Relaxed crystal structures

Hg2BrF3 (Cm), relaxed in HSE06+D3:
{"group": "Cm", "cell": {"a": 6.067, "b": 4.749, "c": 7.87, "beta": 84.19}, "sites": [["Hg", "2a", 0, 0, 0], ["Hg", "2a", 0.4791, 0, 0.4118], ["Br", "2a", 0.7753, 0, 0.603], ["F", "2a", 0.1906, 0, 0.2916], ["F", "2a", 0.3121, 0, 0.8932], ["F", "2a", 0.6826, 0, 0.1031]]}

PbBrF (P4/nmm), relaxed in HSE06+D3:
{"group": "P4/nmm", "origin": 2, "cell": {"a": 4.15, "c": 7.512}, "sites": [["Pb", "2c", 0.25, 0.25, 0.195], ["Br", "2c", 0.25, 0.25, 0.6468], ["F", "2a", 0.75, 0.25, 0]]}

HgBr (I4/mmm), relaxed in HSE06+D3:
{"group": "I4/mmm", "cell": {"a": 4.599, "c": 11.203}, "sites": [["Hg", "4e", 0, 0, 0.1149], ["Br", "4e", 0, 0, 0.3437]]}

SnBrF (P4/nmm), relaxed in HSE06+D3:
{"group": "P4/nmm", "origin": 2, "cell": {"a": 4.049, "c": 7.625}, "sites": [["Sn", "2c", 0.25, 0.25, 0.1903], ["Br", "2c", 0.25, 0.25, 0.6516], ["F", "2a", 0.75, 0.25, 0]]}

HgF (I4/mmm), relaxed in HSE06+D3:
{"group": "I4/mmm", "cell": {"a": 3.681, "c": 10.906}, "sites": [["Hg", "4e", 0, 0, 0.1158], ["F", "4e", 0, 0, 0.3109]]}

Ga2BrF (I-4m2), relaxed in HSE06+D3:
{"group": "I-4m2", "cell": {"a": 3.949, "c": 13.85}, "sites": [["Br", "2a", 0, 0, 0], ["Ga", "4e", 0, 0, 0.3629], ["F", "2c", 0, 0.5, 0.25]]}

Cu2HgBr2 (I4/mmm), relaxed in HSE06+D3:
{"group": "I4/mmm", "cell": {"a": 3.837, "c": 16.45}, "sites": [["Hg", "2a", 0, 0, 0], ["Cu", "4d", 0, 0.5, 0.25], ["Br", "4e", 0, 0, 0.3463]]}

HgBeF2 (Fd-3m), relaxed in HSE06+D3:
{"group": "Fd-3m", "origin": 2, "cell": {"a": 7.468}, "sites": [["Be", "8a", 0.125, 0.125, 0.125], ["Hg", "8b", 0.375, 0.375, 0.375], ["F", "16c", 0, 0, 0]]}

HgCdBr4 (I-4), relaxed in HSE06+D3:
{"group": "I-4", "cell": {"a": 5.74, "c": 11.641}, "sites": [["Cd", "2a", 0, 0, 0], ["Hg", "2c", 0, 0.5, 0.25], ["Br", "8g", 0.2846, 0.248, 0.124]]}

Pb2HgBr2F2 (I4/mmm), relaxed in HSE06+D3:
{"group": "I4/mmm", "cell": {"a": 4.08, "c": 20.351}, "sites": [["Hg", "2a", 0, 0, 0], ["Pb", "4e", 0, 0, 0.1768], ["Br", "4e", 0, 0, 0.3863], ["F", "4d", 0, 0.5, 0.25]]}

HgIBr (Cmc21), relaxed in HSE06+D3:
{"group": "Cmc2_1", "cell": {"a": 4.509, "b": 7.187, "c": 12.862}, "sites": [["Hg", "4a", 0, 0.3374, 0], ["Br", "4a", 0, 0.0837, 0.1308], ["I", "4a", 0, 0.6071, 0.8616]]}
